Relaxed structures: Fm-3m LiBr(100) on Aem2 Bi2TeO5(100)

3 cells of LiBr(100) on 1 of Bi2TeO5(100), with [001] along [001]; the film is strained by +1.0% and +0.7% in the plane and −0.3% along its normal. The learned potential PET-MAD placed the film on the substrate, for up to three pairs of terminations. DFT then relaxed up to 6 Å on each side of the interface, with the rest of the substrate held and the rest of the film rigid, and the same atoms of each slab alone.

The interface (16 Bi, 21 Br, 21 Li, 40 O and 8 Te atoms), relaxed in r2SCAN+rVV10:
106
Lattice="5.4944 0 0 2.7472 8.2197 0 0 0 53.76" pbc="T T F"
O 1.599 2.393 6.787
O 7.108 5.812 6.789
Bi 5.737 4.11 7.37
Te 2.973 1.324 7.483
Te 2.977 6.899 7.481
O 4.063 2.601 8.325
O 4.079 5.635 8.327
O 2.122 0.672 9.015
O 7.615 7.555 9.009
O 6.392 4.103 9.307
Bi 2.832 4.109 10.347
Bi 5.724 1.394 10.472
Bi 5.723 6.827 10.473
O 1.771 2.643 11.524
O 7.265 5.577 11.524
O 1.351 0 11.733
O 4.098 0 11.733
O 4.518 2.643 11.943
O 4.518 5.577 11.943
Bi 2.979 1.397 12.996
Bi 2.979 6.823 12.996
Bi 5.573 4.11 13.121
O 3.633 4.11 14.142
O 4.872 0.735 14.464
O 4.872 7.485 14.464
O 1.323 2.611 15.145
O 6.817 5.608 15.145
Te 5.772 1.31 15.989
Te 5.772 6.91 15.989
Bi 2.903 4.11 16.071
O 4.426 2.386 16.736
O 4.426 5.833 16.736
O 1.679 2.386 18.251
O 7.174 5.833 18.251
Bi 5.65 4.11 18.916
Te 3.025 1.31 18.999
Te 3.025 6.91 18.999
O 4.07 2.611 19.843
O 4.07 5.608 19.843
O 2.125 0.735 20.523
O 7.62 7.485 20.523
O 6.38 4.11 20.845
Bi 2.825 4.11 21.866
Bi 5.727 1.397 21.992
Bi 5.727 6.823 21.992
O 1.771 2.643 23.045
O 7.265 5.577 23.045
O 1.351 0 23.254
O 4.098 0 23.254
O 4.499 2.672 23.447
O 4.498 5.548 23.446
Bi 3.001 1.389 24.506
Bi 3.002 6.83 24.506
Bi 5.563 4.111 24.647
O 3.679 4.114 25.746
O 5.062 0.874 25.764
O 5.065 7.346 25.757
O 1.355 2.689 26.848
O 6.843 5.53 26.852
Te 5.803 1.247 27.443
Te 5.802 6.979 27.438
Bi 2.984 4.112 27.669
O 4.345 2.115 28.238
O 4.34 6.119 28.235
Li 4.19 1.703 30.179
Li 4.183 6.542 30.171
Br 1.568 1.522 30.484
Br 7.061 6.738 30.484
Br 4.286 4.127 30.905
Li 1.432 4.13 31.069
Li 1.535 1.312 33.419
Br 4.284 1.368 33.377
Br 4.283 6.893 33.377
Li 7.028 6.951 33.419
Br 1.532 4.131 33.522
Li 4.265 4.133 33.521
Br 1.532 1.391 36.142
Li 4.28 1.391 36.142
Li 1.533 4.131 36.142
Br 4.28 4.131 36.142
Li 4.28 6.871 36.142
Br 7.027 6.871 36.142
Li 1.532 1.391 38.854
Br 4.28 1.391 38.854
Br 1.533 4.131 38.854
Li 4.28 4.131 38.854
Br 4.28 6.871 38.854
Li 7.027 6.871 38.854
Br 1.532 1.391 41.566
Li 4.28 1.391 41.566
Li 1.533 4.131 41.566
Br 4.28 4.131 41.566
Li 4.28 6.871 41.566
Br 7.027 6.871 41.566
Br 4.281 1.389 44.235
Br 1.534 4.129 44.235
Br 4.281 6.868 44.235
Li 1.546 1.398 44.316
Li 4.293 4.138 44.316
Li 7.04 6.878 44.316
Li 4.281 1.395 46.79
Li 1.534 4.134 46.79
Li 4.281 6.874 46.79
Br 1.534 1.39 47.018
Br 4.281 4.13 47.018
Br 7.028 6.87 47.018

The strained slab of Fm-3m LiBr(100) alone (21 Br and 21 Li atoms), relaxed in r2SCAN+rVV10:
42
Lattice="5.4944 0 0 2.7472 8.2197 0 0 0 30.24" pbc="T T F"
Br 1.526 1.392 6.956
Br 4.273 4.132 6.956
Br 7.02 6.872 6.956
Li 4.271 1.394 7.184
Li 1.524 4.134 7.184
Li 4.271 6.874 7.184
Li 1.525 1.394 9.657
Br 4.273 1.393 9.739
Br 1.526 4.133 9.739
Li 4.272 4.134 9.657
Br 4.273 6.872 9.739
Li 7.02 6.874 9.657
Br 1.524 1.393 12.408
Li 4.272 1.393 12.408
Li 1.524 4.133 12.408
Br 4.272 4.133 12.408
Li 4.272 6.873 12.408
Br 7.019 6.873 12.408
Li 1.524 1.393 15.12
Br 4.272 1.393 15.12
Br 1.524 4.133 15.12
Li 4.272 4.133 15.12
Br 4.272 6.873 15.12
Li 7.019 6.873 15.12
Br 1.524 1.393 17.832
Li 4.272 1.393 17.832
Li 1.524 4.133 17.832
Br 4.272 4.133 17.832
Li 4.272 6.873 17.832
Br 7.019 6.873 17.832
Br 4.273 1.391 20.501
Br 1.526 4.131 20.501
Br 4.273 6.871 20.501
Li 1.538 1.401 20.582
Li 4.285 4.141 20.582
Li 7.032 6.881 20.582
Li 4.273 1.397 23.056
Li 1.526 4.137 23.056
Li 4.273 6.877 23.056
Br 1.526 1.393 23.284
Br 4.273 4.133 23.284
Br 7.02 6.872 23.284
